Relaxed point defects in AsN17Al18 (I-42d)

Each is one defect in a periodic cell, named by the atoms that it adds and removes. Nearby atoms may have rearranged, and its site needn't be the most stable one. Unless it was free, the lattice is the bulk crystal's, which may come from another functional.

One N vacancy (Al36As2N33, net moment 1 μB), relaxed in r2SCAN:
71
Lattice="0 0 8.8894 6.6541 -6.6541 -4.4447 6.6541 6.6541 4.4447" pbc="T T T"
Al 8.027 -5.186 -3.076
N 6.626 -4.304 -2.142
Al 5.586 -5.551 -1.123
Al 7.748 -3.247 -1.06
N 8.84 -4.391 0.03
N 11.041 -2.261 0.005
N 6.62 -2.219 0.083
As 0.144 0.016 0.129
N 4.28 -0.014 0.132
N 8.943 -0.002 0.052
Al 5.541 -3.356 1.113
Al 9.903 -3.299 1.126
Al 7.751 -1.079 1.122
Al 5.529 1.089 1.141
Al 10.031 1.088 1.143
Al 3.211 -1.202 1.191
N 6.658 -4.447 2.155
N 4.454 -2.238 2.222
N 8.847 -2.181 2.222
N 6.643 0 2.225
N 8.865 2.163 2.215
N 4.502 2.268 2.215
N 11.081 -0.017 2.284
Al 5.415 -5.41 3.207
Al 7.755 -3.354 3.273
Al 3.333 -3.28 3.333
Al 5.538 -1.106 3.301
Al 9.984 -1.113 3.338
Al 7.739 1.095 3.328
Al 3.258 1.236 3.251
Al 9.988 3.208 3.316
Al 5.574 3.402 3.295
N 4.337 0.035 4.292
N 8.955 -4.307 4.406
N 6.639 -2.286 4.364
N 0.063 -0.016 4.382
N 8.889 -0.014 4.396
N 11.111 2.171 4.443
N 6.641 2.284 4.369
N 8.931 4.305 4.414
Al 5.322 1.313 5.332
Al 7.911 -1.303 5.382
Al 3.362 -1.102 5.496
Al 1.131 1.088 5.528
Al 9.959 1.091 5.53
Al 5.533 -3.312 5.553
Al 7.757 3.293 5.555
Al 5.393 5.341 5.743
N 2.299 -0.005 6.592
N 11.071 -0.003 6.617
N 4.35 -2.283 6.664
N 8.938 -2.258 6.666
As 6.581 -0.003 6.659
N 4.348 2.273 6.661
N 8.935 2.256 6.67
N 6.624 4.297 6.729
Al 1.335 -1.284 7.602
Al 7.773 5.435 7.745
Al 9.995 -1.101 7.776
Al 3.301 1.11 7.785
Al 5.529 3.249 7.822
Al 7.94 1.261 7.945
Al 5.291 -1.283 7.989
N 11.046 2.258 8.89
N 8.874 4.411 8.911
N 4.474 4.458 8.881
N 6.655 2.216 8.964
Al 7.773 3.302 10.014
Al 3.419 3.356 9.999
Al 5.585 5.566 9.964
N 6.689 4.442 11.046
